Relaxed crystal structures

La4Ni3Ru (Pmm2), relaxed in r2SCAN:
{"group": "Pmm2", "cell": {"a": 3.909, "b": 4.164, "c": 11.219}, "sites": [["La", "1a", 0, 0, 0], ["La", "1b", 0, 0.5, 0.2655], ["La", "1c", 0.5, 0, 0.5016], ["La", "1d", 0.5, 0.5, 0.7769], ["Ni", "1a", 0, 0, 0.7016], ["Ni", "1b", 0, 0.5, 0.5685], ["Ni", "1c", 0.5, 0, 0.2165], ["Ru", "1d", 0.5, 0.5, 0.0531]]}

Pr2NiRu (P21/m), relaxed in r2SCAN:
{"group": "P2_1/m", "cell": {"a": 5.867, "b": 4.068, "c": 8.248, "beta": 110.52}, "sites": [["Pr", "2e", 0.2137, 0.25, 0.4238], ["Pr", "2e", 0.2152, 0.25, 0.9332], ["Ni", "2e", 0.6316, 0.25, 0.2841], ["Ru", "2e", 0.6223, 0.25, 0.7778]]}

LaNiRuGe2 (I-4m2), relaxed in r2SCAN:
{"group": "I-4m2", "cell": {"a": 4.101, "c": 10.762}, "sites": [["La", "2a", 0, 0, 0], ["Ni", "2c", 0, 0.5, 0.25], ["Ru", "2d", 0, 0.5, 0.75], ["Ge", "4e", 0, 0, 0.3686]]}

LaNiRuB2 (I-4m2), relaxed in r2SCAN:
{"group": "I-4m2", "cell": {"a": 3.715, "c": 10.476}, "sites": [["La", "2a", 0, 0, 0], ["Ni", "2c", 0, 0.5, 0.25], ["Ru", "2d", 0, 0.5, 0.75], ["B", "4e", 0, 0, 0.3369]]}

Ce2Ni3Ru3B4 (P2/m), relaxed in r2SCAN:
{"group": "P2/m", "cell": {"a": 5.445, "b": 3.028, "c": 8.868, "beta": 91.77}, "sites": [["Ce", "2m", 0.2614, 0, 0.7471], ["Ni", "1b", 0, 0.5, 0], ["Ni", "2n", 0.2356, 0.5, 0.2445], ["Ru", "1e", 0.5, 0.5, 0], ["Ru", "1f", 0, 0.5, 0.5], ["Ru", "1h", 0.5, 0.5, 0.5], ["B", "2m", 0.2359, 0, 0.0857], ["B", "2m", 0.2453, 0, 0.4068]]}

Ce2Ni3Ru3B4 (P6/mmm), relaxed in r2SCAN:
{"group": "P6/mmm", "cell": {"a": 5.479, "c": 5.688}, "sites": [["Ce", "2e", 0, 0, 0.2549], ["Ni", "3f", 0.5, 0, 0], ["Ru", "3g", 0.5, 0, 0.5], ["B", "4h", "1/3", "2/3", 0.2344]]}

LaNiRuGe2 (P4/nmm), relaxed in r2SCAN:
{"group": "P4/nmm", "origin": 2, "cell": {"a": 4.258, "c": 10.009}, "sites": [["La", "2c", 0.25, 0.25, 0.2461], ["Ni", "2a", 0.75, 0.25, 0], ["Ru", "2b", 0.75, 0.25, 0.5], ["Ge", "2c", 0.25, 0.25, 0.6173], ["Ge", "2c", 0.25, 0.25, 0.8927]]}
